Relaxed structures from a DFT study of interstitial H in amorphous In-Ga-Zn oxide (In:Ga:Zn = 4:2:3)

They can include metastable forms and reference structures, such as a clean host or a free molecule. Learned potentials proposed many of the starting structures, and made any amorphous part.

A periodic cell (Ga16HIn32O96Zn24, charge +1), relaxed in HSE06:
169
Lattice="12.8314 0 0 0 12.8314 0 0 0 12.8314" pbc="T T T"
O 4.732 2.638 0.12
H 2.832 2.682 0.192
Zn 7.312 9.422 0.179
O 0.796 12.356 0.231
In 6.746 1.748 0.328
O 5.461 10.311 0.327
O 12.384 4.535 0.407
O 2.193 9.466 0.4
O 9.624 12.548 0.473
Zn 4.05 8.981 0.598
O 8.639 2.682 0.702
O 2.146 2.423 0.84
O 6.242 5.626 0.775
Zn 8.327 6.105 0.827
In 1.64 4.541 1.146
O 1.952 6.602 1.068
O 7.822 7.896 1.222
In 3.826 0.835 1.265
Zn 5.198 4.1 1.454
O 11.804 7.147 1.468
O 5.884 0.365 1.554
In 10.341 1.597 1.564
Zn 11.387 9.124 1.663
In 1.618 10.96 1.654
O 7.728 10.612 1.779
O 9.107 5.043 2.23
O 4.659 7.911 2.246
O 3.545 11.691 2.205
In 11.309 5.072 2.304
Zn 6.375 7.061 2.303
In 5.777 11.188 2.294
O 6.506 3.007 2.416
O 3.536 4.494 2.428
Zn 3.47 6.427 2.389
In 9.385 11.63 2.396
O 11.25 12.688 2.425
O 0.35 9.463 2.633
Ga 8.295 3.333 2.73
In 0.774 7.389 2.749
O 11.166 3.058 2.839
Zn 8.164 8.901 2.917
O 0.568 5.191 3.011
O 10.039 9.643 3.008
O 3.897 1.45 3.293
O 8.889 1.569 3.268
Zn 5.909 1.375 3.512
O 1.145 11.923 3.491
O 7.695 7.105 3.834
O 6.149 9.62 3.769
Ga 12.319 12.629 3.856
Zn 3.516 3.212 4.007
O 10.827 6.229 4.013
O 2.598 7.331 3.972
Ga 9.031 5.881 4.154
In 4.383 8.555 4.248
O 5.554 12.288 4.187
In 3.384 12.337 4.261
O 1.652 2.802 4.364
O 8.625 11.763 4.354
O 8.793 4.032 4.47
Ga 0.742 4.346 4.625
In 0.627 10.072 4.673
In 10.583 2.681 4.836
O 2.99 10.149 4.813
O 0.155 7.89 4.89
Zn 9.997 10.139 4.98
O 11.659 11.279 5.006
Ga 8.292 0.644 5.106
O 12.342 1.145 5.105
O 6.906 1.98 5.234
O 5.351 7.029 5.253
In 6.789 10.888 5.356
O 12.026 3.999 5.552
Ga 1.227 1.602 5.688
O 2.18 0.072 5.86
O 4.261 3.506 5.859
Zn 5.084 5.269 5.906
In 11.28 7.01 5.889
O 9.828 1.124 6.001
O 1.662 5.172 6.024
In 1.791 7.207 6.006
O 8.245 9.395 6.017
Zn 7.785 3.577 6.076
O 9.156 6.578 6.075
In 7.195 7.455 6.149
Zn 11.235 12.661 6.46
O 11.026 8.996 6.577
O 5.187 10.383 6.587
O 7.394 12.551 6.568
Zn 5.603 1.982 6.698
O 6.87 5.153 6.716
Ga 3.356 9.983 6.654
O 1.015 10.233 6.724
O 3.379 8.149 6.888
O 9.502 3.527 7.098
O 1.314 2.518 7.307
O 4.433 0.667 7.41
In 2.86 4.043 7.473
In 12.501 3.952 7.565
Zn 9.43 5.405 7.605
Zn 9.423 9.45 7.632
Zn 1.638 12.037 7.569
O 11.437 5.818 7.702
Ga 12.552 9.318 7.665
O 0.573 7.7 7.768
O 10.066 11.543 7.845
O 4.358 5.489 7.857
O 12.558 12.686 7.971
Ga 8.373 12.223 8.073
O 6.165 7.786 8.202
O 3.168 10.922 8.216
Ga 4.369 7.3 8.268
In 5.248 11.658 8.254
O 6.387 2.711 8.465
In 9.645 2.45 8.773
O 11.763 2.455 8.825
O 1.259 4.807 8.812
In 6.33 4.799 8.762
O 7.202 11.032 8.784
Ga 3.742 1.289 8.992
O 8.383 0.871 9.192
O 8.364 5.223 9.194
Ga 11.489 11.692 9.24
O 2.088 0.489 9.312
Ga 0.303 1.242 9.296
In 0.044 6.475 9.293
O 8.985 8.567 9.269
O 11.816 9.865 9.256
O 3.546 3.053 9.466
O 3.294 7.643 9.712
In 6.922 9.171 9.763
Zn 3.22 9.575 9.787
O 5.168 0.439 9.884
Ga 6.756 1.505 9.936
O 5.06 10.299 10.139
Zn 1.883 3.785 10.351
In 8.885 6.687 10.497
O 12.601 12.675 10.531
O 5.448 5.189 10.641
O 11.816 5.256 10.602
O 1.641 10.27 10.558
O 10.271 11.642 10.706
O 9.868 2.84 10.782
O 0.724 2.357 10.909
In 10.186 9.539 10.877
In 1.833 12.163 11.134
O 0.679 7.4 11.205
O 7.088 7.551 11.183
O 6.985 2.836 11.262
Zn 4.506 3.666 11.291
In 11.752 3.349 11.425
O 10.447 7.621 11.465
O 8.156 10.107 11.453
In 2.643 6.778 11.615
In 5.284 11.767 11.618
O 6.964 0.213 11.662
Zn 8.562 12.013 11.704
Ga 8.585 3.564 11.83
O 2.627 4.678 11.909
Ga 5.843 6.441 11.934
Zn 0.687 9.328 11.924
O 9.002 5.289 12.093
O 3.523 12.747 12.21
In 11.939 6.48 12.322
O 4.387 7.436 12.333
In 11.536 12.191 12.416
O 11.73 10 12.668
Zn 0.713 1.49 12.812
O 11.65 1.63 12.777

A periodic cell (Ga16HIn32O96Zn24, charge +1), relaxed in r2SCAN:
169
Lattice="12.8314 0 0 0 12.8314 0 0 0 12.8314" pbc="T T T"
O 4.774 2.651 0.121
Zn 0.698 1.515 0.155
Zn 7.323 9.437 0.191
O 0.819 12.329 0.176
O 5.425 10.301 0.331
In 6.756 1.757 0.35
O 12.393 4.492 0.383
O 2.189 9.407 0.442
O 9.598 12.557 0.459
Zn 4.045 8.941 0.62
O 8.658 2.694 0.731
O 6.281 5.625 0.763
Zn 8.372 6.149 0.807
O 1.998 6.505 1.05
O 2.016 2.326 1.123
In 1.732 4.388 1.123
O 7.824 7.917 1.221
In 3.724 1.111 1.362
Zn 5.24 4.122 1.468
O 11.817 7.148 1.455
O 5.794 0.42 1.551
In 10.354 1.591 1.567
In 1.613 10.97 1.649
Zn 11.364 9.112 1.663
O 7.689 10.656 1.758
O 3.502 11.833 2.132
O 9.122 5.064 2.213
O 4.667 7.882 2.232
In 11.345 5.05 2.286
Zn 6.385 7.033 2.296
In 5.724 11.247 2.273
O 6.523 3.012 2.428
Zn 3.492 6.381 2.407
In 9.376 11.636 2.386
O 11.278 12.665 2.389
O 3.61 4.467 2.49
O 0.332 9.463 2.608
Ga 8.317 3.337 2.716
In 0.799 7.37 2.702
O 11.154 3.046 2.865
Zn 8.104 8.935 2.932
O 0.596 5.172 3.002
O 10.008 9.632 2.996
O 8.877 1.54 3.276
O 3.938 1.498 3.441
Zn 5.924 1.39 3.535
O 1.147 11.936 3.503
O 6.157 9.617 3.735
O 7.686 7.108 3.825
Ga 12.319 12.648 3.85
O 10.843 6.241 3.983
O 2.608 7.319 3.959
Zn 3.529 3.258 4.094
Ga 9.045 5.894 4.11
In 4.386 8.552 4.241
O 5.551 12.284 4.186
In 3.36 12.369 4.257
O 8.634 11.746 4.364
O 1.673 2.809 4.455
O 8.787 4.045 4.454
Ga 0.739 4.35 4.625
In 0.613 10.064 4.652
O 2.987 10.164 4.779
In 10.565 2.698 4.884
O 0.163 7.888 4.867
Zn 9.992 10.135 4.969
O 11.648 11.284 4.989
Ga 8.288 0.641 5.094
O 12.32 1.162 5.108
O 6.913 1.994 5.236
O 5.344 7.003 5.237
In 6.782 10.883 5.342
O 12.015 4.043 5.559
Ga 1.198 1.597 5.741
O 2.166 0.074 5.893
O 4.278 3.495 5.936
Zn 5.071 5.268 5.922
In 11.291 7.014 5.87
O 9.805 1.109 6.029
O 1.657 5.159 6.049
O 9.163 6.584 6.049
In 1.796 7.199 5.996
O 8.242 9.393 6.014
Zn 7.767 3.601 6.051
In 7.194 7.448 6.132
Zn 11.213 12.653 6.439
O 11.032 9.017 6.557
Ga 3.324 9.989 6.638
O 5.175 10.35 6.572
O 7.364 12.556 6.566
Zn 5.627 1.983 6.699
O 6.875 5.166 6.727
O 1.037 10.228 6.711
O 3.392 8.153 6.868
O 9.516 3.538 7.04
O 4.466 0.642 7.388
O 1.252 2.471 7.401
In 2.845 4.048 7.513
In 12.466 3.993 7.585
Zn 9.415 5.417 7.57
Zn 9.429 9.457 7.618
Zn 1.622 12.021 7.57
O 11.409 5.862 7.717
Ga 12.555 9.326 7.656
O 0.584 7.711 7.758
O 10.051 11.534 7.828
O 4.358 5.503 7.867
O 12.553 12.699 7.923
Ga 8.364 12.242 8.065
O 6.169 7.769 8.201
O 3.16 10.913 8.225
In 5.25 11.636 8.237
Ga 4.359 7.312 8.271
O 6.394 2.703 8.466
In 9.577 2.523 8.782
O 11.712 2.494 8.84
O 1.251 4.82 8.832
In 6.319 4.797 8.776
O 7.203 11.045 8.808
Ga 3.739 1.3 8.93
O 8.372 0.875 9.202
Ga 0.312 1.303 9.2
O 8.406 5.119 9.191
O 9.011 8.55 9.248
O 11.833 9.885 9.25
Ga 11.466 11.714 9.209
O 2.096 0.474 9.276
In 0.045 6.506 9.308
O 3.538 3.051 9.443
O 3.258 7.638 9.701
In 6.943 9.136 9.746
Zn 3.205 9.561 9.78
O 5.12 0.475 9.937
Ga 6.748 1.52 9.955
O 5.057 10.262 10.116
Zn 1.873 3.769 10.362
In 8.954 6.634 10.457
O 12.549 12.711 10.468
O 5.436 5.181 10.647
O 11.771 5.247 10.566
O 1.657 10.252 10.607
O 10.248 11.635 10.688
O 9.862 2.786 10.813
O 0.749 2.318 10.877
In 10.19 9.535 10.876
In 1.719 12.189 11.06
O 0.674 7.405 11.222
O 7.147 7.502 11.15
O 7.01 2.847 11.274
In 11.777 3.307 11.385
Zn 4.442 3.72 11.365
O 8.11 10.122 11.44
O 10.461 7.62 11.471
H 3.874 0.805 11.58
In 2.647 6.779 11.65
In 5.396 11.681 11.593
O 6.972 0.219 11.659
Zn 8.575 12.031 11.67
Ga 8.609 3.567 11.853
O 2.658 4.67 11.88
Ga 5.876 6.439 11.922
Zn 0.673 9.312 11.961
O 3.56 0.052 12.11
O 9.065 5.287 12.105
In 11.938 6.43 12.32
O 4.431 7.468 12.287
In 11.527 12.203 12.399
O 11.716 10 12.662
O 11.652 1.586 12.758

A periodic cell (Ga16HIn32O96Zn24, charge +1), relaxed in HSE06:
169
Lattice="12.8314 0 0 0 12.8314 0 0 0 12.8314" pbc="T T T"
O 4.788 2.657 0.112
Zn 0.687 1.49 0.208
Zn 7.318 9.434 0.196
O 0.812 12.317 0.184
In 6.758 1.754 0.334
O 5.418 10.311 0.337
O 12.385 4.501 0.403
O 2.188 9.424 0.46
O 9.621 12.536 0.467
Zn 4.042 8.937 0.617
O 8.659 2.678 0.711
O 6.273 5.638 0.764
Zn 8.354 6.124 0.823
O 2.029 2.34 1.105
In 1.733 4.394 1.121
O 1.974 6.497 1.054
O 7.827 7.912 1.226
In 3.736 1.127 1.359
O 5.79 0.427 1.535
Zn 5.248 4.12 1.465
O 11.814 7.139 1.451
In 10.339 1.576 1.572
Zn 11.374 9.106 1.666
In 1.618 10.97 1.66
O 7.686 10.666 1.755
O 3.492 11.855 2.133
O 9.125 5.049 2.221
O 4.662 7.881 2.241
In 11.342 5.047 2.297
Zn 6.383 7.043 2.295
In 5.734 11.261 2.267
O 6.535 3.017 2.422
Zn 3.467 6.394 2.403
In 9.374 11.627 2.388
O 11.257 12.672 2.42
O 3.613 4.48 2.478
O 0.34 9.444 2.62
Ga 8.324 3.329 2.723
In 0.79 7.359 2.711
O 11.133 3.042 2.854
Zn 8.106 8.933 2.927
O 0.585 5.175 3.008
O 10.005 9.638 2.99
O 8.86 1.534 3.258
O 3.947 1.5 3.431
Zn 5.933 1.397 3.528
O 1.133 11.907 3.505
O 6.149 9.63 3.731
O 7.69 7.096 3.827
Ga 12.314 12.63 3.861
O 10.839 6.223 3.997
O 2.596 7.338 3.961
Zn 3.528 3.26 4.08
Ga 9.042 5.882 4.123
In 4.388 8.553 4.23
O 5.551 12.281 4.171
In 3.373 12.368 4.244
O 1.671 2.818 4.428
O 8.627 11.749 4.35
O 8.803 4.032 4.462
Ga 0.747 4.357 4.629
In 0.608 10.052 4.651
O 3.008 10.163 4.78
In 10.586 2.696 4.866
O 0.155 7.879 4.881
Zn 9.985 10.141 4.964
O 11.649 11.274 5.001
Ga 8.296 0.64 5.09
O 12.344 1.149 5.106
O 6.915 1.984 5.244
O 5.349 7.034 5.252
In 6.779 10.887 5.335
O 12.031 4.017 5.56
Ga 1.22 1.606 5.719
O 2.19 0.083 5.87
O 4.273 3.514 5.927
Zn 5.081 5.286 5.933
In 11.282 7.004 5.874
O 9.826 1.12 5.991
O 1.675 5.178 6.03
In 1.789 7.212 6
O 8.235 9.393 6.011
Zn 7.78 3.592 6.061
O 9.159 6.579 6.056
In 7.201 7.45 6.132
Zn 11.226 12.662 6.447
O 11.026 8.996 6.561
Ga 3.351 9.987 6.627
O 5.186 10.378 6.579
O 7.393 12.542 6.551
Zn 5.604 2 6.697
O 6.875 5.165 6.726
O 1.024 10.216 6.696
O 3.378 8.156 6.878
O 9.495 3.528 7.084
O 4.473 0.643 7.418
O 1.293 2.497 7.358
In 2.85 4.063 7.5
Zn 1.622 12.018 7.542
In 12.488 3.973 7.575
Zn 9.421 5.409 7.587
Ga 12.552 9.314 7.646
Zn 9.428 9.451 7.615
O 11.425 5.837 7.704
O 0.578 7.704 7.77
O 10.047 11.548 7.837
O 4.362 5.509 7.874
O 12.561 12.678 7.94
Ga 8.357 12.24 8.068
O 6.163 7.801 8.195
O 3.156 10.911 8.206
In 5.236 11.642 8.248
Ga 4.366 7.318 8.267
O 6.369 2.718 8.467
In 9.622 2.482 8.786
O 11.729 2.451 8.774
O 1.249 4.821 8.808
In 6.323 4.801 8.773
O 7.183 11.07 8.818
Ga 3.729 1.308 8.946
O 8.363 0.89 9.185
Ga 0.296 1.275 9.233
O 8.374 5.2 9.19
O 11.828 9.875 9.237
Ga 11.466 11.695 9.21
O 2.088 0.482 9.296
In 0.039 6.489 9.301
O 8.992 8.573 9.257
O 3.521 3.059 9.438
O 3.286 7.647 9.71
In 6.935 9.157 9.741
Zn 3.202 9.57 9.774
Ga 6.74 1.534 9.937
O 5.112 0.507 9.963
O 5.054 10.29 10.122
Zn 1.849 3.763 10.343
In 8.904 6.668 10.484
O 12.547 12.692 10.481
O 11.84 5.23 10.595
O 1.674 10.267 10.627
O 5.455 5.171 10.652
O 10.255 11.619 10.692
O 9.9 2.831 10.795
O 0.717 2.322 10.872
In 10.188 9.527 10.873
In 1.718 12.193 11.072
O 0.681 7.402 11.217
O 7.107 7.536 11.159
O 7.037 2.826 11.266
In 11.789 3.316 11.445
Zn 4.418 3.726 11.351
O 10.478 7.606 11.427
O 8.122 10.108 11.447
H 3.885 0.78 11.564
In 2.64 6.768 11.627
In 5.394 11.687 11.605
O 6.971 0.2 11.67
Zn 8.575 12.011 11.693
Ga 8.621 3.562 11.843
O 2.636 4.673 11.863
Ga 5.859 6.439 11.922
Zn 0.687 9.312 11.967
O 3.557 0.046 12.107
O 9.027 5.293 12.096
In 11.95 6.44 12.318
O 4.4 7.437 12.307
In 11.527 12.187 12.395
O 11.717 9.996 12.661
O 11.649 1.578 12.781

A periodic cell (Ga16HIn32O96Zn24, charge -1), relaxed in r2SCAN:
169
Lattice="12.8314 0 0 0 12.8314 0 0 0 12.8314" pbc="T T T"
O 4.792 2.692 0.131
Zn 7.339 9.418 0.192
Zn 0.793 1.423 0.29
In 6.769 1.762 0.328
O 5.491 10.25 0.332
O 0.705 12.224 0.315
O 12.384 4.547 0.411
O 9.647 12.561 0.442
O 2.198 9.304 0.453
Zn 4.083 8.948 0.586
O 8.711 2.671 0.66
O 6.316 5.627 0.76
Zn 8.4 6.134 0.768
O 1.988 6.467 1.048
In 3.74 1.062 1.246
In 1.746 4.357 1.162
O 7.879 7.907 1.227
O 1.991 2.327 1.387
O 5.839 0.411 1.547
Zn 5.258 4.133 1.464
O 11.823 7.169 1.491
In 10.383 1.593 1.571
In 1.685 10.924 1.647
Zn 11.387 9.145 1.654
O 7.73 10.659 1.751
O 9.144 5.069 2.193
O 4.705 7.884 2.219
O 3.572 11.682 2.235
In 11.351 5.055 2.314
Zn 6.42 7.032 2.276
In 5.754 11.232 2.265
O 6.566 3.022 2.379
Zn 3.505 6.407 2.389
In 9.389 11.663 2.395
O 11.264 12.697 2.444
O 3.652 4.503 2.505
O 0.353 9.466 2.612
Ga 8.36 3.324 2.686
In 0.806 7.375 2.703
O 11.086 3.059 2.925
Zn 8.138 8.939 2.933
O 0.597 5.173 3.016
O 10.036 9.646 3.002
O 8.803 1.478 3.196
O 3.97 1.464 3.367
Zn 5.955 1.375 3.467
O 1.17 11.931 3.504
O 6.208 9.614 3.736
O 7.687 7.102 3.83
O 2.618 7.375 3.923
Ga 12.351 12.655 3.867
Zn 3.556 3.215 4.045
O 10.842 6.226 4.014
Ga 9.043 5.894 4.118
In 4.412 8.584 4.204
O 5.603 12.283 4.19
In 3.404 12.366 4.258
O 1.698 2.807 4.427
O 8.776 4.04 4.425
O 8.662 11.725 4.381
Ga 0.791 4.36 4.644
In 0.644 10.075 4.647
O 3.018 10.15 4.806
O 0.158 7.876 4.856
Ga 8.291 0.645 5.045
In 10.598 2.774 4.996
Zn 10.032 10.145 4.978
O 11.684 11.293 5.008
O 12.347 1.182 5.119
O 6.901 1.986 5.199
O 5.331 7.043 5.246
In 6.803 10.885 5.354
O 12.082 4.11 5.619
Ga 1.238 1.599 5.718
O 2.19 0.065 5.878
O 4.32 3.5 5.899
O 1.836 5.196 5.934
Zn 5.043 5.302 5.905
In 11.317 6.978 5.913
O 9.804 1.109 5.977
Zn 7.687 3.623 5.984
In 1.811 7.229 5.975
O 8.239 9.379 6.031
O 9.166 6.585 6.058
In 7.187 7.451 6.15
O 11.02 9.011 6.547
Zn 11.24 12.705 6.463
O 5.2 10.351 6.582
O 7.388 12.573 6.557
Zn 5.634 1.951 6.681
O 6.849 5.193 6.707
Ga 3.359 9.966 6.654
O 1.077 10.182 6.701
O 3.381 8.139 6.921
O 9.412 3.554 6.97
O 1.318 2.521 7.334
O 4.461 0.64 7.38
In 2.873 4.058 7.465
Zn 9.387 5.402 7.576
Ga 12.55 9.344 7.629
Zn 9.42 9.438 7.63
Zn 1.687 12.007 7.583
In 12.486 3.933 7.691
O 0.5 7.682 7.688
O 11.377 5.801 7.763
O 10.072 11.519 7.833
O 4.367 5.517 7.886
O 12.604 12.53 7.888
Ga 8.377 12.203 8.049
O 11.554 2.134 8.198
O 6.154 7.776 8.237
O 3.192 10.892 8.233
Ga 4.344 7.323 8.331
In 5.262 11.632 8.268
O 6.418 2.688 8.444
In 9.556 2.425 8.649
O 1.303 4.943 8.728
In 6.301 4.778 8.768
O 7.229 10.979 8.75
Ga 3.719 1.289 8.939
Ga 0.217 1.248 9.059
O 2.057 0.505 9.185
O 8.356 0.827 9.196
O 8.362 5.152 9.182
Ga 11.495 11.677 9.229
In 0.034 6.529 9.303
O 9.032 8.525 9.267
O 11.86 9.841 9.262
O 3.551 3.058 9.432
O 3.247 7.706 9.755
In 6.939 9.139 9.785
O 5.128 0.439 9.89
Ga 6.735 1.48 9.939
Zn 3.189 9.648 9.868
O 0.338 2.747 10.161
O 5.082 10.285 10.153
Zn 1.872 3.8 10.279
O 12.517 12.779 10.447
In 8.956 6.625 10.467
O 11.744 5.342 10.605
O 9.936 2.82 10.67
O 5.418 5.141 10.652
O 1.705 10.49 10.68
O 10.252 11.607 10.687
In 10.199 9.515 10.91
O 7.033 2.818 11.233
O 0.666 7.481 11.206
O 7.135 7.484 11.165
In 1.815 12.462 11.19
Zn 4.392 3.669 11.343
O 8.14 10.098 11.445
In 11.758 3.389 11.497
O 10.358 7.624 11.612
O 6.97 0.202 11.651
H 1.69 1.481 11.693
In 2.608 6.785 11.685
In 5.279 11.751 11.658
Zn 8.566 12.009 11.684
Ga 8.65 3.51 11.76
O 2.59 4.644 11.852
Ga 5.869 6.399 11.916
Zn 0.717 9.433 11.922
O 9.055 5.233 12.071
In 11.955 6.517 12.345
O 4.415 7.394 12.328
In 11.551 12.208 12.366
O 3.576 12.655 12.353
O 11.71 9.971 12.636
O 11.741 1.653 12.795

A periodic cell (Ga16HIn32O96Zn24, charge -1), relaxed in HSE06:
169
Lattice="12.8314 0 0 0 12.8314 0 0 0 12.8314" pbc="T T T"
O 4.811 2.696 0.122
Zn 7.328 9.424 0.196
Zn 0.78 1.392 0.316
In 6.771 1.754 0.315
O 5.483 10.26 0.336
O 0.691 12.199 0.339
O 12.374 4.549 0.413
O 2.192 9.313 0.469
O 9.666 12.544 0.45
Zn 4.079 8.948 0.589
O 8.703 2.659 0.651
O 6.301 5.641 0.76
Zn 8.374 6.114 0.788
O 1.969 6.461 1.051
In 3.751 1.079 1.231
In 1.743 4.365 1.15
O 7.872 7.907 1.227
O 2.004 2.345 1.345
O 5.839 0.419 1.542
Zn 5.266 4.128 1.462
O 11.824 7.156 1.476
In 10.373 1.582 1.562
Zn 11.394 9.132 1.654
In 1.684 10.913 1.664
O 7.721 10.671 1.755
O 9.143 5.053 2.199
O 4.693 7.883 2.232
O 3.566 11.669 2.246
In 11.348 5.054 2.309
Zn 6.412 7.045 2.277
In 5.75 11.241 2.263
O 6.573 3.026 2.383
Zn 3.48 6.413 2.389
In 9.386 11.653 2.393
O 3.654 4.51 2.492
O 11.239 12.705 2.47
O 0.356 9.442 2.629
Ga 8.361 3.317 2.697
In 0.797 7.363 2.71
O 11.079 3.058 2.895
Zn 8.133 8.941 2.924
O 0.586 5.175 3.014
O 10.03 9.651 2.993
O 8.811 1.49 3.196
O 3.966 1.458 3.348
Zn 5.955 1.377 3.462
O 1.155 11.898 3.511
O 6.192 9.624 3.736
O 7.691 7.093 3.827
O 2.603 7.376 3.933
Ga 12.344 12.633 3.871
Zn 3.551 3.212 4.025
O 10.837 6.219 4.011
Ga 9.04 5.885 4.122
In 4.406 8.58 4.201
O 5.598 12.282 4.182
In 3.413 12.36 4.247
O 1.695 2.816 4.412
O 8.794 4.033 4.436
O 8.652 11.732 4.364
Ga 0.791 4.363 4.636
In 0.639 10.063 4.653
O 3.03 10.14 4.814
In 10.607 2.752 4.946
O 0.153 7.869 4.877
Ga 8.298 0.645 5.05
Zn 10.017 10.152 4.97
O 11.678 11.279 5.012
O 12.367 1.164 5.11
O 6.905 1.981 5.208
O 5.34 7.066 5.254
In 6.798 10.89 5.347
O 12.078 4.07 5.588
Ga 1.252 1.601 5.7
O 2.212 0.073 5.858
O 9.826 1.118 5.948
O 4.306 3.517 5.888
O 1.803 5.207 5.943
Zn 5.055 5.315 5.915
In 11.298 6.984 5.899
Zn 7.714 3.611 6.004
In 1.802 7.234 5.988
O 8.233 9.382 6.025
O 9.16 6.582 6.055
In 7.192 7.455 6.146
O 7.414 12.561 6.543
Zn 11.25 12.701 6.463
O 11.018 8.994 6.555
Ga 3.387 9.963 6.65
O 5.212 10.378 6.593
Zn 5.612 1.971 6.678
O 6.852 5.19 6.705
O 1.055 10.186 6.695
O 3.374 8.139 6.922
O 9.414 3.541 7.015
O 1.339 2.538 7.302
O 4.469 0.642 7.401
In 2.874 4.067 7.453
In 12.502 3.93 7.636
Zn 9.402 5.398 7.579
Ga 12.548 9.332 7.629
Zn 9.421 9.444 7.628
Zn 1.684 12.013 7.567
O 11.402 5.795 7.724
O 0.523 7.689 7.724
O 10.066 11.532 7.839
O 4.366 5.521 7.887
O 12.598 12.545 7.905
Ga 8.373 12.212 8.052
O 6.15 7.802 8.227
O 3.189 10.888 8.218
O 11.595 2.17 8.255
Ga 4.35 7.329 8.326
In 5.25 11.642 8.279
O 6.394 2.708 8.442
In 9.599 2.42 8.676
O 1.285 4.918 8.714
In 6.308 4.786 8.761
O 7.213 11.012 8.764
Ga 3.715 1.292 8.95
Ga 0.226 1.236 9.106
O 2.059 0.5 9.191
O 8.354 0.855 9.173
O 8.344 5.219 9.171
Ga 11.495 11.671 9.231
In 0.031 6.506 9.294
O 9.008 8.551 9.27
O 11.849 9.842 9.25
O 3.545 3.062 9.421
O 3.274 7.71 9.762
In 6.932 9.165 9.776
O 5.132 0.458 9.898
Ga 6.732 1.498 9.919
Zn 3.19 9.653 9.859
O 5.083 10.311 10.156
O 0.383 2.688 10.257
Zn 1.871 3.804 10.265
In 8.903 6.66 10.482
O 12.518 12.752 10.46
O 5.442 5.141 10.65
O 11.798 5.318 10.612
O 9.946 2.856 10.68
O 1.722 10.494 10.701
O 10.256 11.598 10.69
In 10.195 9.514 10.902
O 7.049 2.803 11.228
O 0.675 7.467 11.202
O 7.097 7.518 11.166
In 1.824 12.452 11.21
Zn 4.389 3.681 11.332
In 11.772 3.379 11.508
O 10.39 7.608 11.541
O 8.15 10.088 11.451
O 6.973 0.191 11.66
H 1.714 1.424 11.711
In 2.604 6.781 11.675
In 5.285 11.759 11.663
Zn 8.569 11.996 11.702
Ga 8.648 3.518 11.766
O 2.593 4.657 11.841
Ga 5.855 6.409 11.914
Zn 0.724 9.425 11.927
O 9.008 5.25 12.061
In 11.961 6.511 12.331
O 4.393 7.379 12.343
In 11.554 12.188 12.364
O 3.591 12.653 12.367
O 11.703 9.961 12.631
O 11.735 1.643 12.803
